Relaxed structures: Zr on AlSb(110)

The contact is strained to fit the semiconductor's face, in one or more orientations, and the learned potential PET-MAD chose the terminations. DFT then relaxed each cell, with the semiconductor's middle held.

A periodic cell with two interfaces (Al52Sb53Zr75), relaxed in r2SCAN:
180
Lattice="4.3701 6.1803 0 -13.1104 6.1803 0 -3.302 3.3234 43.1186" pbc="T T T"
Sb -2.185 1.545 1.093
Al -8.74 6.18 1.093
Al -4.37 6.18 1.093
Al 0 6.18 1.093
Sb -10.925 7.725 1.093
Sb -6.555 7.725 1.093
Sb -2.185 7.725 1.093
Al -8.74 12.361 1.093
Al -2.185 3.09 3.278
Sb -8.74 4.635 3.278
Sb -4.37 4.635 3.278
Sb 0 4.635 3.278
Al -10.925 9.27 3.278
Al -6.555 9.27 3.278
Al -2.185 9.27 3.278
Sb -8.74 10.816 3.278
Sb -2.185 1.545 5.463
Al -8.74 6.18 5.463
Al -4.37 6.18 5.463
Al 0 6.18 5.463
Sb -10.925 7.725 5.463
Sb -6.555 7.725 5.463
Sb -2.185 7.725 5.463
Al -8.74 12.361 5.463
Sb -8.708 4.61 7.616
Sb -4.36 4.593 7.586
Sb 0.027 4.674 7.622
Sb -8.748 10.771 7.622
Al -2.133 3.116 7.66
Al -10.928 9.237 7.664
Al -6.529 9.247 7.705
Al -2.185 9.239 7.692
Al -4.341 6.443 9.473
Al -0.095 6.415 9.674
Sb -10.868 7.522 9.74
Al -8.568 6.16 9.777
Al -8.75 12.265 9.826
Sb -2.141 1.58 9.93
Sb -6.531 7.87 10.016
Sb -2.24 7.981 10.058
Sb 0.347 4.448 11.367
Sb -3.951 4.954 11.691
Sb -8.62 10.546 11.873
Sb -4.109 10.657 11.912
Al -10.729 8.861 12.005
Al -1.883 3.087 12.255
Zr -4.635 7.848 12.451
Zr 2.334 6.306 12.886
Al -6.205 5.325 13.248
Zr -1.5 5.722 13.411
Al -9.676 6.596 13.42
Al -7.202 7.635 13.726
Sb 0.132 8.014 13.672
Al -6.645 10.301 13.66
Sb -12.625 7.415 14.011
Al 0.888 4.122 14.074
Al -3.964 4.497 14.399
Zr -9.55 9.178 14.578
Zr -3.955 10.529 14.992
Zr -1.83 2.746 15.101
Sb -3.569 7.666 15.106
Zr -11.028 5.989 16.011
Zr 0.489 6.128 16.034
Zr -9.71 11.982 16.11
Zr -5.733 5.83 16.196
Zr -1.005 8.876 16.229
Zr -6.343 9.071 16.183
Sb -8.379 7.01 16.311
Zr -2.36 5.413 16.53
Zr -12.228 9.058 16.573
Zr -3.991 7.991 18.063
Zr 1.708 8.139 18.099
Zr -4.844 11.087 18.245
Zr -9.997 8.118 18.442
Zr -10.963 11.21 18.617
Zr -3.737 4.96 18.746
Zr -12.899 7.123 18.732
Zr -7.865 10.406 18.706
Zr -1.129 7.158 18.805
Zr -6.432 4.024 18.895
Zr -0.662 4.163 18.925
Zr -6.895 7.203 18.914
Zr -10.825 6.201 20.85
Zr -5.744 9.367 20.826
Zr -11.651 9.245 20.955
Zr -4.387 3.095 21.072
Zr -5.079 6.157 21.15
Zr 0.752 6.162 21.064
Zr -1.467 2.163 21.249
Zr -2.9 8.352 21.247
Zr -7.929 5.302 21.341
Zr -8.62 8.428 21.288
Zr -9.373 11.498 21.337
Zr -2.163 5.308 21.454
Zr -12.474 7.394 23.438
Zr -7.366 10.51 23.438
Zr -0.175 4.319 23.494
Zr -6.645 7.407 23.508
Zr -0.893 7.38 23.491
Zr -5.918 4.312 23.673
Zr -9.527 6.514 23.806
Zr -10.305 9.61 23.805
Zr -4.437 9.59 23.787
Zr -3.032 3.388 23.903
Zr -10.973 12.687 23.862
Zr -3.748 6.5 23.992
Zr -14.053 8.615 25.903
Zr -8.227 8.612 25.891
Zr -2.47 8.687 26.042
Zr -8.911 11.591 26.028
Zr -7.535 5.579 26.092
Zr 0.495 7.708 26.237
Zr -1.78 5.559 26.269
Zr -11.917 10.802 26.348
Zr -5.911 10.817 26.297
Zr -11.107 7.667 26.402
Zr -5.226 7.76 26.415
Zr -4.714 4.587 26.79
Zr -10.483 13.072 28.259
Zr -2.455 3.555 28.512
Al -12.757 8.99 28.525
Al -0.951 8.52 28.559
Zr -6.93 9.178 28.628
Zr -9.975 9.865 28.555
Zr -9.117 6.704 28.843
Zr -3.662 9.93 28.805
Sb -6.161 6.105 28.908
Zr -3.227 6.696 28.887
Zr -7.847 12.287 29.013
Zr 0.036 5.695 29.077
Al -11.218 8.179 30.578
Zr -4.657 4.175 30.691
Sb -5.862 10.911 30.824
Sb -10.447 11.744 30.813
Zr -14.068 8.494 31.033
Sb -8.533 8.57 31.049
Al -2.487 8.636 30.984
Sb -1.979 5.156 31.135
Zr -5.343 7.95 31.132
Zr -7.477 5.409 31.551
Sb 0.926 8.28 33.025
Al -4.913 5.724 33.101
Al -9.788 6.323 33.129
Sb -12.039 7.919 33.239
Al -1.058 6.47 33.307
Al -10.047 12.685 33.294
Sb -7.169 7.609 33.53
Sb -3.334 7.937 33.457
Al -3.277 3.276 35.445
Sb -9.864 11.038 35.407
Sb -5.511 11.084 35.442
Al -12.047 9.491 35.455
Al -7.641 9.475 35.463
Sb -14.214 11.046 35.453
Sb -5.442 4.811 35.552
Al -3.326 9.568 35.551
Al -9.857 6.413 37.656
Al -5.487 6.413 37.656
Al -1.117 6.413 37.656
Sb -12.042 7.959 37.656
Sb -7.672 7.959 37.656
Sb -3.302 7.959 37.656
Al -9.857 12.594 37.656
Sb -12.042 14.139 37.656
Al -3.302 3.323 39.841
Sb -5.487 4.868 39.841
Al -12.042 9.504 39.841
Al -7.672 9.504 39.841
Al -3.302 9.504 39.841
Sb -14.227 11.049 39.841
Sb -9.857 11.049 39.841
Sb -5.487 11.049 39.841
Al -9.857 6.413 42.026
Al -5.487 6.413 42.026
Al -1.117 6.413 42.026
Sb -12.042 7.959 42.026
Sb -7.672 7.959 42.026
Sb -3.302 7.959 42.026
Al -9.857 12.594 42.026
Sb -12.042 14.139 42.026

A periodic cell with two interfaces (Al48Sb50Zr85), relaxed in r2SCAN:
183
Lattice="0 6.1803 0 -17.4805 0 0 -3.478 -0.4941 44.2486" pbc="T T T"
Al -17.48 0 1.093
Al -13.11 0 1.093
Al -8.74 0 1.093
Al -4.37 0 1.093
Sb -15.295 1.545 1.093
Sb -10.925 1.545 1.093
Sb -6.555 1.545 1.093
Sb -2.185 1.545 1.093
Al -15.295 3.09 3.278
Al -10.925 3.09 3.278
Al -6.555 3.09 3.278
Al -2.185 3.09 3.278
Sb -17.48 4.635 3.278
Sb -13.11 4.635 3.278
Sb -8.74 4.635 3.278
Sb -4.37 4.635 3.278
Al -17.48 0 5.463
Al -13.11 0 5.463
Al -8.74 0 5.463
Al -4.37 0 5.463
Sb -15.295 1.545 5.463
Sb -10.925 1.545 5.463
Sb -6.555 1.545 5.463
Sb -2.185 1.545 5.463
Al -6.527 3.082 7.631
Sb -17.46 4.609 7.609
Sb -13.152 4.608 7.616
Sb -4.345 4.586 7.603
Al -2.144 3.021 7.708
Al -15.312 3.052 7.674
Al -10.911 3.128 7.652
Sb -8.693 4.677 7.712
Al -13.246 0.046 9.705
Sb -2.161 1.139 9.697
Sb -10.978 1.493 9.758
Al -8.608 0.125 9.897
Al -17.215 5.872 9.947
Al -4.556 5.941 9.884
Sb -6.469 1.874 10.027
Sb -15.324 1.787 10.07
Sb -1.663 3.994 11.306
Zr -4.064 2.148 11.762
Zr -6.752 4.807 11.813
Zr -16.319 3.84 11.895
Sb -13.67 5.037 12.111
Zr -12.667 1.852 12.179
Sb -9.388 3.39 12.257
Zr -18.138 1.071 12.351
Al -3.956 5.191 12.362
Al -9.246 0.499 12.458
Zr -11.258 5.018 13.843
Zr -16.01 5.983 14.18
Sb -2.811 1.458 14.309
Zr -1.782 4.461 14.25
Zr -5.491 0.393 14.435
Al -7.844 2.059 14.442
Zr -5.242 3.59 14.394
Sb -16.678 2.883 14.527
Zr -10.742 1.945 14.559
Zr -8.146 5.047 14.557
Zr -13.773 3.477 14.695
Al -13.303 0.601 14.947
Zr -18.118 0.906 16.193
Zr -3.34 5.593 16.825
Zr -9.077 0.596 16.87
Zr -15.184 1.775 16.874
Zr -6.305 2.089 16.944
Zr -14.867 5.007 16.946
Zr -3.342 2.567 17.023
Zr -9.171 3.556 16.965
Zr -18.031 4.078 17.027
Zr -11.791 5.259 16.964
Zr -6.287 5.15 17.139
Zr -12.219 2.215 17.235
Zr -1.821 0.904 19.125
Zr -16.677 5.589 19.336
Zr -16.777 2.511 19.421
Zr -13.738 0.618 19.539
Zr -10.702 0.633 19.533
Zr -7.918 2.135 19.489
Zr -8.015 5.239 19.536
Zr -4.795 0.689 19.554
Zr -13.78 3.744 19.634
Zr -10.773 3.717 19.574
Zr -4.97 3.743 19.595
Zr -1.998 4.011 19.654
Zr -17.835 0.773 22.02
Zr -12.126 2.162 22.047
Zr -6.287 2.186 22.031
Zr -15.137 2.257 21.991
Zr -6.257 5.272 21.972
Zr -15.117 5.362 22.029
Zr -9.066 0.668 22.115
Zr -3.256 2.291 22.125
Zr -9.053 3.737 22.121
Zr -12.093 5.273 22.072
Zr -3.239 5.391 22.133
Zr -17.861 3.864 22.197
Zr -5.021 0.628 24.467
Zr -10.874 3.71 24.482
Zr -5.047 3.714 24.548
Zr -10.817 0.594 24.587
Zr -1.932 0.703 24.606
Zr -13.798 0.752 24.6
Zr -13.817 3.822 24.601
Zr -7.807 5.371 24.619
Zr -16.568 2.3 24.748
Zr -7.93 2.286 24.744
Zr -19.422 3.828 24.831
Zr -16.568 5.414 24.766
Zr -3.704 2.111 26.827
Zr -9.662 4.965 26.827
Zr -3.83 5.221 27.001
Zr -12.53 5.412 27.038
Zr -12.439 2.319 27.108
Zr -6.809 3.872 27.235
Zr -6.555 0.796 27.295
Zr -18.311 5.422 27.338
Zr -15.362 0.903 27.401
Zr -9.365 1.874 27.403
Zr -18.27 2.326 27.401
Zr -15.325 3.942 27.449
Al -8.303 5.637 29.228
Sb -5.04 2.712 29.442
Zr -2.615 0.766 29.485
Zr -10.624 3.767 29.591
Zr -11.004 0.586 29.701
Zr -13.894 5.502 29.736
Zr -13.744 2.466 29.847
Zr -2.395 3.982 29.765
Zr -5.55 5.715 29.842
Zr -17.021 -0.101 30.039
Zr -16.922 3.036 30.04
Zr -7.819 2.252 30.092
Al -12.117 4.925 31.831
Sb -18.866 1.695 31.939
Al -15.389 4.429 31.949
Zr -8.917 5.484 31.941
Al -3.688 5.69 31.941
Sb -15.117 1.148 32.049
Sb -10.085 2.136 32.003
Sb -6.371 0.75 32.377
Zr -18.424 4.788 32.353
Al -5.751 2.552 34.294
Sb -3.531 4.234 34.313
Al -14.407 2.437 34.353
Sb -12.264 4.121 34.434
Sb -7.865 4.194 34.416
Al -18.793 2.643 34.465
Sb -16.48 4.127 34.515
Al -10.027 2.69 34.62
Sb -18.793 1.032 36.583
Sb -14.379 1.046 36.62
Sb -10.036 0.975 36.636
Sb -5.65 1.107 36.572
Al -16.558 5.726 36.643
Al -12.242 5.66 36.608
Al -7.798 5.689 36.603
Al -3.522 5.679 36.586
Al -18.773 2.596 38.786
Al -14.403 2.596 38.786
Al -10.033 2.596 38.786
Al -5.663 2.596 38.786
Sb -16.588 4.141 38.786
Sb -12.218 4.141 38.786
Sb -7.848 4.141 38.786
Sb -3.478 4.141 38.786
Sb -18.773 1.051 40.971
Sb -14.403 1.051 40.971
Sb -10.033 1.051 40.971
Sb -5.663 1.051 40.971
Al -16.588 5.686 40.971
Al -12.218 5.686 40.971
Al -7.848 5.686 40.971
Al -3.478 5.686 40.971
Al -18.773 2.596 43.156
Al -14.403 2.596 43.156
Al -10.033 2.596 43.156
Al -5.663 2.596 43.156
Sb -16.588 4.141 43.156
Sb -12.218 4.141 43.156
Sb -7.848 4.141 43.156
Sb -3.478 4.141 43.156
